Relaxed structures from a DFT study of one Al atom on free-standing pristine monolayer 1H-WSe2, at 2% biaxial tension

They can include metastable forms and reference structures, such as a clean host or a free molecule. Learned potentials proposed many of the starting structures, and made any amorphous part.

A slab (AlSe54W27, net moment 1 μB), relaxed in r2SCAN+rVV10:
82
Lattice="15.1432 8.743 0 -15.1432 8.743 0 0 0 17" pbc="T T F"
Se -1.687 0.975 5.912
Se 1.685 0.975 5.912
Se -6.738 3.891 5.881
Se -3.375 3.89 5.884
Se -0.001 3.881 5.892
Se 3.373 3.889 5.884
Se 6.736 3.891 5.881
Se -11.783 6.803 5.895
Se -8.419 6.806 5.882
Se -5.053 6.802 5.878
Se -1.685 6.794 5.883
Se 1.683 6.793 5.883
Se 5.051 6.802 5.878
Se 8.417 6.805 5.882
Se 11.78 6.803 5.894
Se -10.089 9.719 5.883
Se -6.728 9.718 5.879
Se -3.366 9.71 5.879
Se -0.001 9.706 5.881
Se 3.364 9.71 5.879
Se 6.726 9.718 5.879
Se 10.086 9.719 5.883
Se -5.042 12.631 5.884
Se -1.682 12.619 5.882
Se 1.68 12.619 5.882
Se 5.04 12.631 5.884
Se -0.001 15.536 5.915
W -0.001 1.959 7.544
W 3.393 1.958 7.526
W -8.419 4.862 7.522
W -5.057 4.864 7.523
W -1.687 4.855 7.529
W 1.685 4.854 7.529
W 5.055 4.864 7.523
W 8.417 4.862 7.522
W -13.448 7.767 7.544
W -10.094 7.779 7.529
W -6.732 7.774 7.52
W -3.369 7.769 7.52
W -0.001 7.765 7.522
W 3.367 7.769 7.52
W 6.73 7.775 7.52
W 10.092 7.778 7.528
W 13.446 7.767 7.544
W -8.406 10.691 7.523
W -5.046 10.685 7.52
W -1.685 10.677 7.523
W 1.683 10.677 7.523
W 5.044 10.685 7.52
W 8.403 10.691 7.523
W 11.749 10.701 7.526
W -3.358 13.595 7.529
W -0.001 13.563 7.527
W 3.355 13.595 7.529
Se -1.702 0.984 9.174
Se 1.7 0.984 9.174
Se -6.74 3.892 9.163
Se -3.382 3.9 9.167
Se -0.001 3.903 9.179
Se 3.381 3.9 9.167
Se 6.738 3.892 9.163
Se -11.764 6.792 9.176
Se -8.411 6.804 9.163
Se -5.053 6.805 9.162
Se -1.687 6.801 9.163
Se 1.685 6.801 9.163
Se 5.051 6.805 9.162
Se 8.409 6.804 9.163
Se 11.762 6.792 9.176
Se -10.075 9.721 9.169
Se -6.725 9.716 9.161
Se -3.369 9.708 9.162
Se -0.001 9.704 9.162
Se 3.367 9.708 9.162
Se 6.723 9.716 9.162
Se 10.073 9.721 9.169
Se -5.047 12.626 9.162
Se -1.688 12.607 9.17
Se 1.685 12.606 9.17
Se 5.045 12.625 9.162
Se -0.001 15.52 9.17
Al 0.001 17.475 11.122

A slab (AlSe54W27, net moment 1 μB), relaxed in r2SCAN+rVV10:
82
Lattice="15.1432 8.743 0 -15.1432 8.743 0 0 0 17" pbc="T T F"
Se -6.716 3.878 5.949
Se -8.403 6.794 5.95
Se -5.035 6.791 5.949
Se 5.073 6.791 5.949
Se 8.442 6.794 5.95
Se -6.713 9.705 5.943
Se -3.347 9.7 5.944
Se 0.019 9.692 5.95
Se 3.385 9.7 5.944
Se 6.751 9.705 5.944
Se -8.388 12.621 5.949
Se -5.026 12.617 5.944
Se -1.662 12.61 5.949
Se 1.701 12.61 5.949
Se 5.065 12.617 5.943
Se -1.655 0.965 6.006
Se -3.354 3.878 5.957
Se 0.019 3.864 6.006
Se 3.392 3.878 5.957
Se -1.669 6.78 5.958
Se 1.708 6.78 5.958
Se -13.45 9.708 6.006
Se -10.08 9.711 5.958
Se 10.119 9.711 5.958
Se -3.336 15.53 5.958
Se 0.019 15.522 5.957
Se 3.375 15.53 5.958
W -3.368 1.958 7.61
W -5.039 4.851 7.596
W -1.698 4.851 7.61
W 1.737 4.851 7.61
W 5.078 4.851 7.596
W -10.082 7.763 7.595
W -6.716 7.765 7.587
W -3.352 7.764 7.59
W 0.019 7.752 7.595
W 3.391 7.764 7.59
W 6.755 7.765 7.587
W 10.121 7.763 7.595
W -11.736 10.701 7.61
W -8.386 10.677 7.59
W -5.028 10.674 7.584
W -1.665 10.667 7.587
W 1.704 10.667 7.587
W 5.067 10.674 7.584
W 8.425 10.678 7.59
W -6.704 13.591 7.587
W -3.346 13.58 7.59
W 0.019 13.576 7.596
W 3.385 13.58 7.59
W 6.743 13.591 7.587
W -1.651 16.47 7.61
W 1.69 16.47 7.61
W 0.019 1.931 7.656
Se -8.396 6.79 9.228
Se -5.04 6.799 9.231
Se -1.677 6.804 9.238
Se 1.715 6.804 9.238
Se 5.078 6.799 9.231
Se 8.435 6.79 9.229
Se -10.055 9.706 9.238
Se -6.707 9.704 9.229
Se -3.349 9.705 9.229
Se 0.019 9.7 9.228
Se 3.388 9.705 9.229
Se 6.746 9.704 9.229
Se 10.094 9.706 9.238
Se -8.379 12.621 9.231
Se -5.029 12.612 9.229
Se -1.667 12.602 9.231
Se 1.705 12.602 9.231
Se 5.068 12.612 9.229
Se 8.418 12.621 9.231
Se -3.353 15.512 9.238
Se 3.392 15.512 9.238
Se -3.378 3.892 9.258
Se 0.019 3.938 9.257
Se 3.416 3.892 9.258
Se -13.386 9.67 9.257
Se 13.425 9.671 9.257
Se 0.019 15.495 9.258
Al 0.019 1.931 11.056

A slab (AlSe54W27, net moment 1 μB), relaxed in r2SCAN+rVV10:
82
Lattice="15.1432 8.743 0 -15.1432 8.743 0 0 0 17" pbc="T T F"
Se 1.681 1.157 6.849
Se 3.335 4.115 6.763
Se -8.176 6.657 6.755
Se -1.681 6.814 6.844
Se 8.339 6.763 6.844
Se 11.635 6.754 6.84
Se 1.644 6.886 6.849
Se 6.728 9.695 6.847
Se 13.384 9.711 6.841
Se 8.485 12.55 6.843
Se -1.81 12.558 6.834
Se 5.139 12.571 6.843
Se -0.272 15.392 6.78
Se -3.352 3.869 6.856
Se -0.021 3.935 6.858
Se 6.665 3.855 6.86
Se -11.555 6.679 6.856
Se -4.984 6.763 6.851
Se 5.022 6.856 6.854
Se -10.193 9.64 6.91
Se -6.773 9.68 6.858
Se -3.414 9.687 6.851
Se -0.035 9.747 6.853
Se 10.069 9.667 6.853
Se 3.341 9.752 6.856
Se -5.132 12.59 6.859
Se 1.655 12.674 6.887
W -0.117 1.995 8.5
W 3.302 2.361 8.5
W -8.288 4.792 8.5
W -5.016 4.819 8.5
W 8.334 4.832 8.5
W -1.689 4.888 8.5
W 5.008 4.92 8.5
W 1.671 4.963 8.5
W -9.704 7.483 8.5
W -6.659 7.715 8.5
W 9.999 7.723 8.5
W -3.348 7.757 8.5
W -0.035 7.816 8.5
W 3.336 7.823 8.5
W 6.706 7.775 8.5
W 13.247 7.763 8.5
W -12.014 8.551 8.5
W -5.102 10.645 8.5
W 8.418 10.636 8.5
W -8.457 10.652 8.5
W -1.751 10.662 8.5
W 1.65 10.713 8.5
W 5.066 10.664 8.5
W 11.743 10.662 8.5
W -0.174 13.498 8.5
W 3.474 13.491 8.5
W -3.459 13.561 8.5
Al 0.772 16.631 8.5
Se -3.352 3.869 10.144
Se -0.021 3.935 10.142
Se 6.665 3.855 10.14
Se -11.555 6.679 10.144
Se -4.984 6.763 10.149
Se 5.022 6.856 10.146
Se -10.193 9.64 10.09
Se -6.773 9.68 10.142
Se -3.414 9.687 10.149
Se -0.035 9.747 10.147
Se 10.069 9.667 10.147
Se 3.341 9.752 10.144
Se -5.132 12.59 10.141
Se 1.655 12.674 10.113
Se 1.681 1.157 10.15
Se 3.335 4.115 10.237
Se -8.176 6.657 10.245
Se -1.681 6.814 10.156
Se 8.339 6.763 10.156
Se 11.635 6.754 10.16
Se 1.644 6.886 10.151
Se 6.728 9.695 10.153
Se 13.384 9.711 10.159
Se 8.485 12.55 10.157
Se -1.81 12.558 10.166
Se 5.139 12.571 10.157
Se -0.272 15.392 10.22

A slab (AlSe54W27, net moment 1 μB), relaxed in r2SCAN+rVV10:
82
Lattice="15.1432 8.743 0 -15.1432 8.743 0 0 0 17" pbc="T T F"
Se -0.004 4.107 6.735
Se 11.594 6.693 6.749
Se 3.549 15.431 6.738
Se 5.025 6.802 6.849
Se -6.742 9.693 6.849
Se -3.382 9.731 6.849
Se 6.737 9.693 6.849
Se 1.715 0.992 6.89
Se -6.693 3.866 6.858
Se -3.34 3.912 6.865
Se 3.342 3.908 6.864
Se 6.693 3.865 6.859
Se -8.351 6.77 6.855
Se -5.027 6.801 6.851
Se 8.35 6.775 6.858
Se -1.69 6.879 6.852
Se 1.689 6.873 6.855
Se -10.089 9.686 6.863
Se 3.378 9.734 6.851
Se 10.079 9.696 6.859
Se 13.411 9.717 6.893
Se 0.001 9.758 6.858
Se -5.103 12.586 6.857
Se -1.709 12.622 6.86
Se 1.717 12.635 6.864
Se 5.111 12.585 6.851
Se -0.023 15.492 6.891
Al 0.042 0.036 8.501
W 3.395 1.961 8.5
W -0.023 2.396 8.5
W 8.368 4.831 8.5
W -5.021 4.867 8.5
W 1.643 4.938 8.5
W 5.021 4.869 8.5
W -1.646 4.952 8.5
W -10.049 7.701 8.499
W 10.045 7.725 8.501
W -6.699 7.761 8.5
W -3.372 7.807 8.5
W -0.002 7.829 8.5
W 3.373 7.806 8.5
W 6.695 7.763 8.5
W -8.418 10.658 8.5
W -5.075 10.66 8.5
W -1.706 10.696 8.5
W 1.704 10.704 8.5
W 5.075 10.664 8.5
W 8.412 10.661 8.5
W 11.744 10.701 8.5
W -3.435 13.578 8.5
W -0.004 13.56 8.5
W 3.463 13.584 8.5
W 6.777 13.571 8.5
W -2.055 16.293 8.501
W 2.051 16.272 8.499
Se 1.715 0.991 10.109
Se -6.693 3.866 10.142
Se -3.34 3.912 10.135
Se 3.342 3.908 10.136
Se 6.693 3.865 10.141
Se -8.351 6.771 10.144
Se -5.027 6.801 10.149
Se 8.35 6.775 10.143
Se -1.69 6.879 10.148
Se 1.689 6.873 10.144
Se -10.089 9.685 10.136
Se 3.378 9.734 10.149
Se 10.079 9.696 10.141
Se 13.411 9.717 10.108
Se 0.001 9.758 10.143
Se -5.104 12.586 10.144
Se -1.709 12.622 10.141
Se 1.717 12.635 10.136
Se 5.111 12.585 10.149
Se -0.022 15.492 10.109
Se 5.024 6.802 10.151
Se -6.743 9.693 10.151
Se -3.382 9.731 10.152
Se 6.737 9.693 10.152
Se -0.004 4.107 10.265
Se 11.593 6.692 10.253
Se 3.548 15.432 10.26

A slab (AlSe54W27, net moment 1 μB), relaxed in r2SCAN+rVV10:
82
Lattice="15.1432 8.743 0 -15.1432 8.743 0 0 0 17" pbc="T T F"
Se 1.764 1.161 6.476
Se 6.752 3.91 6.484
Se 3.408 3.981 6.495
Se -4.999 6.744 6.522
Se -8.342 6.761 6.485
Se 1.69 6.833 6.532
Se 8.392 6.812 6.536
Se 5.045 6.865 6.509
Se -10.034 9.724 6.487
Se -6.691 9.686 6.488
Se -3.345 9.683 6.521
Se 6.742 9.75 6.545
Se -5.042 12.608 6.55
Se 3.459 15.482 6.469
Se -3.317 3.803 6.591
Se 0.018 3.881 6.576
Se -1.651 6.77 6.552
Se 0.023 9.736 6.58
Se 10.146 9.703 6.609
Se 3.353 9.77 6.568
Se 5.03 12.64 6.585
Se 8.447 12.602 6.551
Se -3.419 15.486 6.609
Se -1.673 12.648 6.666
Se 1.603 12.695 6.68
Se 13.532 9.572 6.78
Se 0.034 15.601 7.004
W 3.46 2.055 8.134
W 5.087 4.915 8.139
W -9.997 7.746 8.126
W -6.691 7.742 8.142
W -13.046 8.064 8.095
W -8.363 10.698 8.119
W -5.011 4.824 8.196
W -1.658 4.84 8.218
W 8.391 4.848 8.164
W -8.376 4.863 8.18
W 1.716 4.901 8.18
W -3.348 7.742 8.171
W 10.027 7.735 8.233
W 0.018 7.771 8.196
W 3.367 7.803 8.18
W 6.712 7.801 8.172
W -5.046 10.639 8.159
W -1.712 10.629 8.211
W 5.062 10.695 8.208
W 8.425 10.679 8.211
W 3.366 13.631 8.247
W 0.149 2.007 8.274
W 1.692 10.709 8.252
W 11.811 10.654 8.285
W -3.443 13.559 8.271
W -0.072 13.508 8.441
W -1.981 16.338 8.462
Al 0.297 16.907 9.67
Se -6.712 3.886 9.838
Se 3.445 3.976 9.798
Se -8.354 6.803 9.806
Se -5.029 6.78 9.812
Se -1.67 6.799 9.834
Se 1.707 6.824 9.834
Se 5.049 6.829 9.811
Se 8.316 6.775 9.832
Se -11.666 6.868 9.832
Se -3.399 9.649 9.829
Se -10.004 9.726 9.75
Se -6.726 9.683 9.783
Se 6.735 9.719 9.845
Se -5.14 12.544 9.838
Se -8.416 12.622 9.788
Se 5.085 12.646 9.842
Se -3.343 3.886 9.876
Se 0.054 3.956 9.874
Se -0.001 9.69 9.858
Se 3.388 9.717 9.857
Se 10.071 9.698 9.879
Se -1.831 12.445 9.927
Se -1.649 0.979 10.02
Se 1.934 1.212 9.954
Se 11.46 6.68 10.012
Se 1.728 12.616 9.951
Se -0.628 15.06 10.531
